Relaxed structures from a DFT study of these cases:
- C on Si's site with added H near the interface of SiO2 on the polar faces of 4H-SiC
- C on Si's site near the interface of SiO2 on the polar faces of 4H-SiC

They can include metastable forms and reference structures, such as a clean host or a free molecule. Learned potentials proposed many of the starting structures, and made any amorphous part.

A periodic cell (C92H9O63Si119, charge +3), relaxed in r2SCAN:
283
Lattice="11.0972 0 0 -0.4268 11.089 0 -0.8096 0.6209 25.9901" pbc="T T T"
C 4.061 4.641 0.505
C 4.931 1.639 0.646
C 3.162 7.636 0.613
C 7.954 1.051 0.74
C 0.968 5.312 0.727
C 6.153 6.875 0.7
C 8.272 9.039 0.706
C 10.846 0.124 0.763
C 1.882 2.393 0.762
C 10.007 3.061 0.784
C 7.029 3.902 0.783
C 9.181 6.079 0.815
C 0.179 8.301 0.805
C 5.299 9.826 0.787
C 2.313 10.572 0.757
Si 3.624 2.907 1.227
Si 2.752 5.864 1.158
Si 6.591 2.187 1.345
Si 5.736 5.143 1.291
Si 7.849 7.333 1.348
Si 4.87 8.096 1.323
Si 1.892 8.83 1.334
Si 7.028 10.333 1.267
Si 1.455 0.673 1.374
Si 0.6 3.59 1.376
Si 8.734 4.33 1.387
Si -0.228 6.598 1.432
Si 9.979 9.512 1.373
Si 4.029 11.053 1.358
Si 9.629 1.376 1.491
C 2.75 5.86 3.129
C 6.592 2.168 3.243
C 3.62 2.913 3.167
C 5.728 5.129 3.203
C 7.873 7.335 3.241
C 4.875 8.088 3.22
C 1.904 8.82 3.236
C 7.032 10.327 3.199
C 4.033 11.051 3.248
C 1.467 0.683 3.264
C 9.599 1.404 3.335
C 0.617 3.626 3.265
C 8.734 4.374 3.269
C -0.223 6.588 3.295
C 9.998 9.537 3.265
Si 3.184 1.195 3.849
Si 5.309 3.406 3.837
Si 2.34 4.143 3.811
Si 4.447 6.358 3.818
Si 1.495 7.088 3.845
Si 6.59 8.587 3.831
Si 6.17 0.446 3.856
Si 0.21 1.913 3.912
Si 8.297 2.652 3.885
Si 10.444 4.861 3.888
Si 7.437 5.612 3.853
Si 9.58 7.82 3.885
Si 3.605 9.322 3.859
Si 0.617 10.042 3.874
Si 8.725 10.768 3.893
C 2.345 4.147 5.74
C 4.456 6.366 5.742
C 6.172 0.441 5.766
C 3.187 1.194 5.768
C 0.204 1.918 5.799
C 8.299 2.657 5.782
C 5.314 3.406 5.755
C 10.443 4.87 5.782
C 7.443 5.62 5.763
C 1.492 7.093 5.759
C 9.584 7.828 5.785
C 6.591 8.587 5.751
C 3.609 9.324 5.771
C 0.621 10.049 5.786
C 8.726 10.777 5.789
Si 1.484 0.69 6.394
Si 9.583 1.421 6.376
Si 6.587 2.166 6.37
Si 3.614 2.916 6.378
Si 0.642 3.65 6.373
Si 8.73 4.387 6.375
Si 5.732 5.136 6.361
Si 2.764 5.865 6.375
Si -0.218 6.598 6.372
Si 7.866 7.351 6.366
Si 4.887 8.089 6.367
Si 1.907 8.818 6.382
Si 10.009 9.553 6.396
Si 7.018 10.302 6.387
Si 4.039 11.048 6.381
C 1.484 0.695 8.301
C 9.585 1.424 8.266
C 6.584 2.164 8.274
C 3.619 2.914 8.299
C 0.649 3.653 8.269
C 8.734 4.392 8.28
C 5.732 5.144 8.271
C 2.765 5.867 8.295
C -0.215 6.605 8.273
C 7.864 7.364 8.273
C 4.893 8.093 8.298
C 1.909 8.822 8.294
C 10.008 9.561 8.308
C 7.021 10.313 8.309
C 4.04 11.048 8.305
Si 6.997 3.893 8.848
Si 7.883 0.963 8.894
Si 4.887 1.683 8.931
Si 1.915 2.427 8.918
Si 10.045 3.14 8.851
Si 4.039 4.635 8.919
Si 1.06 5.369 8.905
Si 9.161 6.147 8.854
Si 6.172 6.859 8.901
Si 3.187 7.591 8.909
Si 0.2 8.325 8.9
Si 8.295 9.075 8.912
Si 5.316 9.82 8.91
Si 2.334 10.549 8.909
Si -0.658 11.297 8.9
C 10.058 3.132 10.729
C 6.989 3.889 10.723
C 9.152 6.164 10.738
C 7.89 0.979 10.825
C 1.916 2.433 10.842
C 1.065 5.364 10.833
C 0.195 8.321 10.809
C 2.334 10.548 10.816
C -0.66 11.304 10.809
C 4.888 1.68 10.886
C 4.048 4.636 10.854
C 6.172 6.864 10.85
C 3.193 7.595 10.85
C 8.284 9.089 10.873
C 5.33 9.828 10.878
Si 8.738 4.385 11.132
Si 1.481 0.703 11.409
Si 9.607 1.462 11.442
Si 6.607 2.207 11.449
Si 5.772 5.117 11.419
Si -0.239 6.579 11.395
Si 4.897 8.097 11.408
Si 1.892 8.831 11.419
Si 10.027 9.578 11.389
Si 7.034 10.363 11.372
Si 3.603 2.924 11.502
Si 0.616 3.643 11.457
Si 2.771 5.859 11.456
Si 7.875 7.343 11.468
Si 4.016 11.037 11.471
C 8.757 4.331 12.864
O 7.08 10.638 13.192
C 1.491 0.69 13.276
C 5.83 5.103 13.345
C -0.229 6.515 13.297
C 1.861 8.817 13.308
C 9.987 9.578 13.267
C 6.63 2.212 13.416
C 0.575 3.628 13.422
C 2.787 5.855 13.405
C 4.058 10.988 13.411
C 9.598 1.455 13.459
C 3.59 2.931 13.488
C 7.997 7.207 13.459
C 4.867 8.044 13.451
Si 8.386 2.875 13.926
Si 10.224 4.783 13.88
Si 7.681 5.38 13.893
Si 4.518 6.251 13.923
Si 1.439 7.082 13.925
Si 9.724 7.809 13.853
Si 0.603 10.082 13.907
Si 8.737 10.81 13.909
Si 6.162 0.508 13.965
Si 3.169 1.163 13.982
Si 0.249 1.887 14.018
Si 5.339 3.422 13.987
Si 2.238 4.18 14.075
C 6.084 8.215 14.057
Si 3.484 9.286 14.071
C 7.237 8.089 14.596
C 8.762 4.365 15.207
H 1.261 7.163 15.366
O 9.724 7.96 15.483
O 8.475 10.405 15.47
O 5.753 11.359 15.547
O 2.978 0.994 15.605
O 5.497 3.629 15.629
O 0.636 10.238 15.552
O 0.465 1.693 15.673
O 1.987 4.471 15.687
O 4.893 6.203 15.68
O 3.292 8.922 15.666
Si 8.439 8.835 15.937
Si 1.538 0.561 16.254
H 8.754 4.387 16.294
H 4.899 7.015 16.275
Si 5.209 4.796 16.675
Si 6.242 0.633 17.141
Si 2.338 5.1 17.148
O 2.396 6.726 17.101
Si 2.995 8.235 17.143
H 10.469 1.857 17.197
O 7.474 1.654 17.291
O 3.841 4.571 17.447
O 8.356 8.717 17.5
O 4.553 8.042 17.636
O 4.898 1.386 17.659
O 6.267 5.267 17.762
O 6.005 10.269 17.848
O 1.249 11.512 17.842
O 10.021 1.465 17.956
O 2.114 9.124 18.122
Si 8.6 2.069 18.394
O 1.472 4.52 18.364
O 8.683 3.696 18.488
O 8.862 6.387 18.682
Si 5.494 8.95 18.652
Si 8.255 7.872 18.891
Si 1.441 10.348 18.987
Si 4.566 2.108 19.095
O 6.649 7.937 19.138
O 3.024 2.556 19.233
O 5.533 3.361 19.339
Si 5.907 4.924 19.384
Si 8.717 4.976 19.494
O -0.004 10.018 19.579
Si 1.899 3.624 19.686
O 8.129 1.367 19.763
H 4.833 5.776 19.879
O 4.614 9.405 19.893
O 8.992 8.611 20.088
O 4.989 1.02 20.191
O 0.566 2.88 20.214
O 7.268 5.094 20.221
O 2.419 10.682 20.242
O 9.877 4.785 20.577
Si 3.998 10.682 20.677
Si 10.037 9.65 20.757
O 2.453 4.582 20.888
Si 8.639 1.112 21.282
Si -0.487 3.518 21.297
O 9.204 10.919 21.301
O 9.509 2.421 21.693
O 1.056 6.634 21.738
O -0.272 8.933 21.963
O 7.316 0.909 22.198
Si 1.659 5.194 22.187
O 4.551 10.586 22.183
O 0.423 4.151 22.492
Si 0.196 7.595 22.724
Si 5.602 11.486 23.067
O 9.967 6.767 23.186
O 2.531 5.472 23.515
O 5.156 1.523 23.785
O 1.15 7.94 23.991
O 8.822 4.467 24.1
O 4.162 3.703 24.234
O 9.743 2.037 24.31
O 5.078 6.005 24.308
O 3.936 8.201 24.261
O 6.68 8.25 24.28
O 2.385 10.14 24.327
O 8.701 10.384 24.332
O 6.149 10.65 24.317
O -0.01 11.245 24.328
O 2.595 1.617 24.376
Si 9.584 5.88 24.476
Si 3.693 5.171 24.612
Si 4.067 2.204 24.746
Si 2.437 8.579 24.745
Si 5.317 7.526 24.818
Si 7.315 9.673 24.841
Si 1.489 11.338 24.901
Si 9.624 11.636 24.885
Si 8.781 3.129 25.044
O 7.421 2.154 25.328
O -0.093 5.681 25.286
O 8.552 6.779 25.356
H 0.991 3.025 25.657
H 6.251 4.512 25.678
H -0.652 8.875 25.699
H 4.455 10.461 25.684

A periodic cell (C92H9O63Si119, charge +3), relaxed in r2SCAN:
283
Lattice="11.0972 0 0 -0.4268 11.089 0 -0.8096 0.6209 25.9901" pbc="T T T"
C 4.056 4.642 0.498
C 4.926 1.641 0.637
C 3.169 7.628 0.625
C 7.955 1.045 0.728
C 1.88 2.387 0.749
C 0.966 5.305 0.718
C 6.155 6.867 0.694
C 8.271 9.032 0.692
C 2.313 10.563 0.746
C 10.844 0.117 0.752
C 10.007 3.056 0.778
C 7.027 3.893 0.771
C 9.178 6.07 0.807
C 0.177 8.292 0.796
C 5.299 9.819 0.774
Si 3.62 2.905 1.213
Si 2.748 5.857 1.153
Si 6.589 2.179 1.33
Si 5.733 5.134 1.277
Si 7.849 7.325 1.335
Si 4.874 8.087 1.317
Si 1.891 8.821 1.323
Si 7.029 10.325 1.251
Si 4.027 11.047 1.34
Si 1.453 0.665 1.357
Si 0.598 3.583 1.366
Si 8.732 4.32 1.376
Si -0.231 6.588 1.42
Si 9.976 9.504 1.358
Si 9.628 1.369 1.479
C 2.74 5.844 3.125
C 1.458 0.672 3.25
C 6.587 2.154 3.23
C 3.61 2.902 3.156
C 5.721 5.112 3.191
C 7.869 7.319 3.23
C 4.871 8.072 3.213
C 1.896 8.806 3.224
C 7.026 10.313 3.187
C 4.027 11.038 3.231
C 9.592 1.392 3.326
C 0.608 3.612 3.259
C 8.727 4.358 3.262
C -0.231 6.572 3.285
C 9.991 9.524 3.252
Si 6.162 0.433 3.838
Si 3.174 1.181 3.83
Si 5.3 3.387 3.821
Si 2.328 4.126 3.804
Si 7.429 5.594 3.838
Si 4.439 6.339 3.804
Si 1.485 7.073 3.833
Si 6.586 8.571 3.815
Si 3.597 9.309 3.839
Si 0.2 1.899 3.903
Si 8.289 2.635 3.875
Si 10.435 4.845 3.878
Si 9.574 7.805 3.868
Si 0.611 10.029 3.855
Si 8.719 10.756 3.879
C 6.159 0.422 5.75
C 3.17 1.174 5.746
C 5.3 3.378 5.741
C 2.323 4.123 5.738
C 4.443 6.337 5.728
C 1.475 7.073 5.75
C 6.583 8.562 5.734
C 3.595 9.305 5.748
C 0.187 1.9 5.797
C 8.285 2.635 5.778
C 10.428 4.85 5.779
C 7.431 5.593 5.751
C 9.575 7.808 5.768
C 0.612 10.032 5.763
C 8.716 10.762 5.778
Si 5.719 5.101 6.343
Si 7.86 7.323 6.341
Si 4.871 8.066 6.333
Si 1.47 0.669 6.376
Si 9.568 1.403 6.378
Si 6.574 2.143 6.364
Si 3.597 2.89 6.358
Si 0.619 3.627 6.377
Si 8.716 4.362 6.366
Si 2.745 5.843 6.357
Si -0.235 6.577 6.363
Si 1.894 8.8 6.362
Si 10.004 9.535 6.368
Si 7.005 10.281 6.36
Si 4.021 11.03 6.356
C 4.868 8.065 8.246
C 1.466 0.67 8.284
C 9.563 1.404 8.287
C 6.571 2.135 8.283
C 3.595 2.883 8.276
C 0.614 3.626 8.292
C 8.716 4.358 8.28
C 5.717 5.096 8.26
C 2.737 5.843 8.275
C -0.242 6.578 8.276
C 7.859 7.324 8.251
C 1.89 8.798 8.273
C 10.005 9.539 8.271
C 7.001 10.281 8.27
C 4.016 11.027 8.27
Si 6.142 6.83 8.828
Si 8.293 9.056 8.845
Si 7.857 0.911 8.894
Si 4.863 1.654 8.915
Si 1.895 2.395 8.904
Si 10.004 3.122 8.889
Si 7.001 3.858 8.862
Si 4.003 4.603 8.881
Si 1.036 5.349 8.906
Si 9.141 6.092 8.853
Si 3.169 7.567 8.88
Si 0.185 8.302 8.885
Si 5.287 9.792 8.864
Si 2.316 10.524 8.89
Si -0.671 11.266 8.885
C 6.137 6.83 10.738
C 7.857 0.903 10.842
C 1.896 2.4 10.822
C 10.002 3.111 10.826
C 6.999 3.849 10.778
C 3.988 4.604 10.806
C 1.029 5.349 10.838
C 9.125 6.09 10.787
C 3.173 7.571 10.814
C 0.181 8.293 10.798
C 8.293 9.065 10.758
C 5.284 9.793 10.782
C 2.312 10.525 10.793
C -0.674 11.266 10.79
C 4.861 1.654 10.869
Si 8.712 4.342 11.313
Si 5.701 5.09 11.296
Si 7.837 7.356 11.26
Si 1.463 0.67 11.399
Si 9.575 1.377 11.44
Si 6.577 2.133 11.447
Si 0.618 3.613 11.441
Si -0.262 6.575 11.411
Si 4.882 8.076 11.357
Si 1.887 8.809 11.412
Si 10.014 9.542 11.38
Si 6.986 10.254 11.361
Si 3.579 2.896 11.493
Si 2.74 5.859 11.451
Si 3.996 11.003 11.456
C 8.608 4.493 13.242
C 5.678 5.088 13.194
C 1.462 0.674 13.259
C -0.332 6.57 13.339
C 7.659 7.542 13.271
C 1.901 8.81 13.292
C 10.017 9.536 13.264
C 6.917 10.045 13.333
C 9.557 1.35 13.402
C 6.596 2.106 13.399
C 0.594 3.6 13.368
Si 7.305 5.747 13.447
C 2.767 5.916 13.376
C 5.093 8.139 13.362
C 3.987 10.991 13.388
C 3.58 2.928 13.486
C 6.538 8.587 13.454
Si 8.313 2.623 13.904
Si 10.398 4.819 13.86
Si 4.539 6.371 13.913
Si 1.411 7.129 13.94
Si 9.516 7.863 13.87
Si 0.627 10.049 13.899
Si 8.684 10.646 13.933
Si 3.136 1.15 13.979
Si 0.215 1.841 14.003
Si 5.341 3.393 13.97
Si 3.591 9.252 14.028
Si 5.681 11.422 13.993
Si 2.263 4.217 14.063
C 9.019 4.055 14.862
H 1.233 7.205 15.385
O 5.662 3.708 15.55
O 4.884 6.22 15.514
O 9.429 7.878 15.487
O 0.644 10.208 15.539
O 6.08 0.379 15.595
O 2.94 1.005 15.6
O 0.424 1.657 15.647
O 1.916 4.532 15.648
H 8.445 4.593 15.62
O 3.39 8.909 15.62
O 8.627 10.422 15.552
O 6.953 8.509 16.032
Si 1.514 0.535 16.254
Si 8.496 8.967 16.289
Si 5.219 4.952 16.507
H 6.531 7.783 16.506
Si 2.405 5.149 17.098
O 2.531 6.762 17.072
Si 3.147 8.268 17.13
Si 6.248 0.779 17.16
H 10.474 1.895 17.176
O 7.491 1.808 17.252
O 3.884 4.526 17.28
O 6.276 5.377 17.633
O 4.905 1.524 17.677
O 4.629 8.227 17.766
O 8.988 8.994 17.797
O 1.208 11.502 17.841
O 6.108 10.483 17.941
O 10.029 1.554 17.959
O 2.147 9.14 18.041
O 1.535 4.607 18.33
Si 8.617 2.195 18.371
O 8.727 3.825 18.425
O 8.995 6.508 18.678
Si 5.632 9.119 18.683
Si 8.492 8.017 19.005
O 6.871 8.134 19.005
Si 1.498 10.325 18.964
Si 4.583 2.241 19.112
O 3.028 2.639 19.258
O 5.523 3.518 19.336
Si 5.917 5.075 19.253
Si 8.746 5.092 19.45
Si 1.912 3.725 19.671
H 4.853 5.961 19.714
O 0.098 9.983 19.669
O 8.15 1.513 19.757
O 4.866 9.539 20.015
O 7.271 5.259 20.105
O 5.023 1.16 20.213
O 0.565 2.999 20.188
O 2.537 10.695 20.158
O 9.097 8.562 20.371
O 9.844 4.86 20.591
Si 4.086 10.79 20.673
O 2.454 4.694 20.871
Si -0.969 9.712 20.865
Si 8.674 1.196 21.262
Si -0.484 3.608 21.287
O 9.261 11.016 21.261
O 9.542 2.494 21.71
O 1.049 6.735 21.745
O -0.195 9.081 22.132
O 7.362 0.956 22.194
Si 1.661 5.29 22.171
O 4.524 10.73 22.221
O 0.43 4.244 22.48
Si 0.199 7.658 22.775
Si 5.641 11.561 23.074
O 9.965 6.813 23.197
O 2.54 5.556 23.498
O 5.246 1.611 23.836
O 8.828 4.471 24.091
O 1.14 7.902 24.073
O 4.073 3.711 24.209
O 9.76 2.042 24.304
O 5.09 5.989 24.313
O 3.939 8.184 24.265
O 6.679 8.254 24.271
O 2.383 10.112 24.323
O 8.711 10.38 24.322
O 6.166 10.668 24.298
O -0.003 11.25 24.322
O 2.631 1.577 24.351
Si 9.586 5.888 24.462
Si 3.677 5.193 24.596
Si 4.072 2.217 24.737
Si 5.325 7.517 24.81
Si 2.445 8.56 24.762
Si 7.318 9.677 24.822
Si 1.499 11.319 24.886
Si 9.63 11.635 24.872
Si 8.794 3.131 25.032
O 7.446 2.144 25.323
O -0.101 5.662 25.282
O 8.547 6.774 25.351
H 0.987 3.021 25.643
H 6.251 4.504 25.666
H -0.653 8.864 25.69
H 4.458 10.447 25.67

A periodic cell (C92H9O63Si119, charge +3), relaxed in r2SCAN:
283
Lattice="11.0972 0 0 -0.4268 11.089 0 -0.8096 0.6209 25.9901" pbc="T T T"
C 4.057 4.641 0.497
C 4.928 1.64 0.638
C 3.17 7.629 0.624
C 7.956 1.045 0.728
C 1.88 2.387 0.749
C 0.967 5.306 0.718
C 6.155 6.867 0.694
C 8.272 9.031 0.693
C 2.313 10.564 0.745
C 10.845 0.117 0.752
C 10.007 3.056 0.777
C 7.028 3.894 0.771
C 9.179 6.07 0.807
C 0.178 8.293 0.795
C 5.3 9.819 0.774
Si 3.621 2.905 1.213
Si 2.749 5.857 1.152
Si 6.59 2.179 1.331
Si 5.733 5.135 1.277
Si 7.85 7.325 1.336
Si 4.874 8.088 1.317
Si 1.891 8.822 1.323
Si 7.029 10.325 1.251
Si 4.028 11.047 1.341
Si 1.453 0.665 1.357
Si 0.598 3.583 1.366
Si 8.733 4.321 1.376
Si -0.23 6.589 1.42
Si 9.977 9.504 1.358
Si 9.628 1.369 1.479
C 2.741 5.845 3.124
C 1.458 0.673 3.25
C 6.587 2.155 3.23
C 3.61 2.903 3.156
C 5.721 5.113 3.191
C 7.869 7.32 3.23
C 4.872 8.073 3.213
C 1.896 8.807 3.223
C 7.026 10.314 3.187
C 4.027 11.039 3.231
C 9.593 1.393 3.326
C 0.608 3.612 3.259
C 8.727 4.359 3.261
C -0.231 6.573 3.285
C 9.991 9.524 3.252
Si 6.162 0.434 3.839
Si 3.174 1.182 3.83
Si 5.3 3.388 3.822
Si 2.328 4.127 3.804
Si 7.43 5.595 3.838
Si 4.44 6.34 3.804
Si 1.486 7.074 3.833
Si 6.586 8.572 3.815
Si 3.597 9.31 3.839
Si 0.2 1.899 3.904
Si 8.289 2.636 3.876
Si 10.435 4.846 3.879
Si 9.574 7.806 3.868
Si 0.611 10.03 3.855
Si 8.719 10.757 3.879
C 6.158 0.424 5.75
C 3.17 1.175 5.746
C 5.3 3.379 5.741
C 2.323 4.125 5.738
C 4.443 6.338 5.728
C 1.475 7.074 5.749
C 6.583 8.564 5.733
C 3.595 9.306 5.748
C 0.186 1.901 5.797
C 8.285 2.636 5.778
C 10.428 4.851 5.779
C 7.431 5.594 5.751
C 9.575 7.809 5.768
C 0.612 10.033 5.763
C 8.716 10.763 5.778
Si 5.719 5.102 6.343
Si 7.86 7.324 6.341
Si 4.871 8.068 6.332
Si 1.47 0.671 6.376
Si 9.568 1.404 6.379
Si 6.574 2.144 6.365
Si 3.596 2.892 6.359
Si 0.619 3.628 6.378
Si 8.715 4.363 6.367
Si 2.745 5.844 6.357
Si -0.236 6.579 6.363
Si 1.894 8.801 6.361
Si 10.004 9.536 6.368
Si 7.004 10.283 6.36
Si 4.021 11.031 6.356
C 4.868 8.067 8.245
C 1.465 0.672 8.284
C 9.563 1.406 8.288
C 6.57 2.137 8.284
C 3.594 2.885 8.276
C 0.613 3.627 8.293
C 8.715 4.36 8.281
C 5.717 5.097 8.26
C 2.737 5.844 8.275
C -0.242 6.58 8.276
C 7.858 7.326 8.251
C 1.89 8.8 8.273
C 10.005 9.541 8.27
C 7 10.283 8.269
C 4.016 11.029 8.27
Si 6.142 6.831 8.828
Si 8.292 9.058 8.845
Si 7.856 0.913 8.895
Si 4.863 1.656 8.915
Si 1.895 2.397 8.904
Si 10.003 3.124 8.891
Si 7 3.86 8.864
Si 4.003 4.605 8.882
Si 1.035 5.35 8.905
Si 9.141 6.093 8.853
Si 3.169 7.569 8.879
Si 0.184 8.304 8.885
Si 5.287 9.794 8.864
Si 2.315 10.526 8.89
Si -0.672 11.268 8.886
C 6.137 6.832 10.736
C 7.856 0.905 10.844
C 1.895 2.403 10.823
C 10 3.113 10.83
C 6.999 3.851 10.781
C 3.989 4.606 10.806
C 1.028 5.35 10.837
C 9.124 6.091 10.787
C 3.172 7.573 10.812
C 0.179 8.296 10.797
C 8.293 9.068 10.755
C 5.282 9.795 10.781
C 2.311 10.527 10.793
C -0.674 11.269 10.791
C 4.86 1.657 10.869
Si 8.711 4.345 11.317
Si 5.701 5.093 11.299
Si 7.837 7.359 11.261
Si 1.462 0.673 11.399
Si 9.574 1.379 11.444
Si 0.618 3.615 11.443
Si 2.738 5.861 11.449
Si -0.262 6.577 11.41
Si 4.882 8.077 11.355
Si 1.886 8.811 11.41
Si 10.012 9.545 11.38
Si 6.985 10.255 11.36
Si 6.576 2.134 11.45
Si 3.579 2.899 11.494
Si 3.995 11.005 11.454
C 8.606 4.496 13.246
C 5.679 5.092 13.198
C 1.461 0.677 13.261
C -0.332 6.572 13.338
C 7.662 7.545 13.26
C 1.899 8.812 13.291
C 10.016 9.54 13.264
C 6.915 10.046 13.329
C 9.555 1.35 13.408
C 6.595 2.106 13.407
C 0.593 3.602 13.371
C 2.764 5.918 13.369
C 5.092 8.14 13.359
C 3.986 10.995 13.386
C 3.58 2.931 13.488
Si 7.305 5.754 13.459
C 6.539 8.588 13.451
Si 8.313 2.626 13.91
Si 10.397 4.821 13.862
Si 4.534 6.371 13.912
Si 1.411 7.13 13.938
Si 9.517 7.865 13.867
Si 0.626 10.051 13.899
Si 8.679 10.644 13.94
Si 3.135 1.153 13.979
Si 0.214 1.842 14.005
Si 5.341 3.398 13.974
Si 3.59 9.254 14.017
Si 5.681 11.42 13.992
Si 2.263 4.222 14.063
C 9.02 4.059 14.868
H 1.242 7.204 15.384
O 4.847 6.212 15.514
O 9.433 7.886 15.482
O 0.648 10.207 15.539
O 2.941 1.008 15.601
O 0.425 1.658 15.649
O 5.664 3.712 15.553
O 1.919 4.545 15.648
H 8.446 4.6 15.625
O 3.398 8.915 15.613
O 8.598 10.404 15.557
O 5.655 11.43 15.599
O 6.995 8.291 15.959
Si 1.516 0.535 16.253
Si 8.455 8.935 16.278
Si 5.22 4.96 16.51
H 6.177 8.319 16.47
Si 2.412 5.154 17.1
O 2.545 6.771 17.086
Si 3.164 8.274 17.122
Si 6.259 0.749 17.163
O 7.492 1.787 17.248
H 10.477 1.89 17.184
O 3.886 4.523 17.284
O 6.273 5.361 17.645
O 4.911 1.472 17.697
O 4.678 8.248 17.713
O 8.914 8.985 17.796
O 1.21 11.496 17.84
O 6.145 10.441 17.93
O 10.029 1.542 17.962
O 2.195 9.152 18.058
O 1.537 4.613 18.329
Si 8.614 2.179 18.371
O 8.72 3.808 18.426
O 8.974 6.492 18.679
Si 5.632 9.112 18.72
Si 8.467 7.996 19.012
Si 1.498 10.325 18.967
Si 4.579 2.224 19.113
O 6.848 8.123 19.083
O 3.025 2.631 19.24
O 5.526 3.493 19.33
Si 5.912 5.053 19.255
Si 8.735 5.076 19.452
O 0.091 9.959 19.646
Si 1.913 3.72 19.663
H 4.842 5.931 19.722
O 8.142 1.495 19.754
O 4.804 9.54 20.002
O 7.262 5.235 20.114
O 5.003 1.158 20.237
O 0.565 2.993 20.177
O 2.503 10.71 20.186
O 9.107 8.537 20.366
O 9.837 4.846 20.59
Si 4.054 10.794 20.693
O 2.458 4.678 20.87
Si -0.967 9.693 20.852
O 9.259 10.996 21.248
Si 8.675 1.178 21.256
Si -0.485 3.596 21.28
O 9.546 2.474 21.701
O 1.052 6.722 21.743
O -0.185 9.072 22.12
O 7.363 0.938 22.191
Si 1.661 5.276 22.169
O 4.525 10.71 22.229
O 0.429 4.229 22.475
Si 0.205 7.651 22.77
Si 5.642 11.552 23.076
O 9.968 6.811 23.196
O 2.539 5.541 23.498
O 5.243 1.605 23.829
O 8.828 4.472 24.09
O 1.147 7.899 24.067
O 4.089 3.71 24.213
O 9.758 2.042 24.303
O 5.089 5.992 24.311
O 3.941 8.188 24.265
O 6.68 8.254 24.271
O 2.381 10.113 24.322
O 8.713 10.379 24.322
O 6.168 10.667 24.305
O -0.002 11.253 24.321
O 2.632 1.579 24.351
Si 9.587 5.889 24.462
Si 3.68 5.19 24.596
Si 4.076 2.215 24.737
Si 5.326 7.518 24.81
Si 2.446 8.561 24.761
Si 7.321 9.675 24.824
Si 1.499 11.322 24.886
Si 9.63 11.636 24.872
Si 8.793 3.132 25.032
O 7.444 2.145 25.323
O -0.1 5.662 25.282
O 8.548 6.775 25.351
H 0.987 3.021 25.643
H 6.251 4.504 25.666
H -0.653 8.864 25.689
H 4.458 10.447 25.67
